Relaxed structures: Fm-3m Au(110) on Fm-3m HfO2(110)

3 cells of Au(110) on 2 of HfO2(110), with [1-1-2] along [001]; the film is strained by +0.0% and +0.0% in the plane and +0.1% along its normal. The learned potential PET-MAD placed the film on the substrate, for up to three pairs of terminations. DFT then relaxed up to 6 Å on each side of the interface, with the rest of the substrate held and the rest of the film rigid, and the same atoms of each slab alone.

The interface (Au24Hf22O44), relaxed in r2SCAN+rVV10:
90
Lattice="0 5.0379 0 -7.1247 0 0 0 0 44.8" pbc="T T F"
O -5.343 1.212 7.247
O -1.781 1.212 7.247
O -5.343 3.824 7.245
O -1.781 3.824 7.245
Hf -7.124 5.034 7.502
Hf -3.561 5.034 7.502
Hf -5.342 2.517 8.9
Hf -1.779 2.517 8.9
O -7.124 1.262 9.072
O -3.561 1.262 9.072
O -7.123 3.763 9.071
O -3.56 3.763 9.071
Hf -3.563 0 10.923
Hf -0.001 0 10.923
O -5.343 1.262 10.852
O -1.78 1.262 10.852
O -5.343 3.783 10.851
O -1.781 3.783 10.851
O -3.562 1.26 12.637
O 0 1.26 12.637
Hf -5.343 2.519 12.637
Hf -1.781 2.519 12.637
O -3.562 3.779 12.637
O 0 3.779 12.637
Hf -3.562 0 14.418
Hf 0 0 14.418
O -5.343 1.26 14.418
O -1.781 1.26 14.418
O -5.343 3.779 14.418
O -1.781 3.779 14.418
O -3.562 1.26 16.2
O 0 1.26 16.2
Hf -5.343 2.519 16.2
Hf -1.781 2.519 16.2
O -3.562 3.779 16.2
O 0 3.779 16.2
Hf -3.562 0 17.981
Hf 0 0 17.981
O -5.343 1.26 17.981
O -1.781 1.26 17.981
O -5.343 3.779 17.981
O -1.781 3.779 17.981
O -3.562 1.26 19.762
O 0 1.26 19.762
Hf -5.343 2.519 19.762
Hf -1.781 2.519 19.762
O -3.562 3.779 19.762
O 0 3.779 19.762
Hf -3.56 0.024 21.506
Hf -0.004 0.023 21.494
O -5.329 1.448 21.538
O -1.775 3.987 21.465
O -1.8 1.447 21.613
O -5.35 3.956 21.606
O -7.053 1.113 23.326
O -3.491 3.619 23.335
O -3.651 1.115 23.379
O -0.065 3.625 23.357
Hf -1.78 2.412 23.515
Hf -5.346 2.474 23.466
Hf -7.115 4.949 24.957
Hf -3.553 4.927 24.981
O -1.753 1.142 25.081
O -5.329 3.826 25.069
O -5.418 1.249 25.243
O -1.791 3.74 25.24
Au -5.808 1.842 27.439
Au -1.089 3.576 27.498
Au -3.47 0.178 27.751
Au -1.043 1.056 28.833
Au -5.883 4.318 28.813
Au -3.458 2.694 28.917
Au -5.829 1.819 30.321
Au -1.093 3.526 30.361
Au -3.459 0.172 30.506
Au -1.054 1.015 31.814
Au -3.465 2.683 31.836
Au -5.859 4.339 31.806
Au -3.457 0.161 33.307
Au -5.832 1.841 33.307
Au -1.082 3.52 33.307
Au -1.082 0.998 34.721
Au -3.457 2.677 34.721
Au -5.832 4.356 34.721
Au -3.455 0.155 36.303
Au -5.83 1.835 36.303
Au -1.08 3.514 36.303
Au -1.078 0.994 37.561
Au -3.453 2.674 37.561
Au -5.827 4.353 37.561

The strained slab of Fm-3m Au(110) alone (Au24), relaxed in r2SCAN+rVV10:
24
Lattice="0 5.0379 0 -7.1247 0 0 0 0 23.04" pbc="T T F"
Au -3.476 0.141 6.544
Au -5.851 1.821 6.544
Au -1.101 3.5 6.544
Au -1.102 0.982 7.808
Au -3.477 2.661 7.808
Au -5.852 4.34 7.808
Au -3.479 0.143 9.38
Au -5.854 1.822 9.379
Au -1.104 3.501 9.38
Au -1.104 0.983 10.77
Au -3.479 2.662 10.77
Au -5.854 4.341 10.77
Au -3.479 0.143 12.263
Au -5.854 1.822 12.263
Au -1.105 3.502 12.263
Au -1.105 0.979 13.677
Au -3.479 2.659 13.677
Au -5.854 4.338 13.677
Au -3.478 0.137 15.259
Au -5.853 1.817 15.259
Au -1.103 3.496 15.259
Au -1.1 0.976 16.518
Au -3.475 2.655 16.518
Au -5.85 4.335 16.518
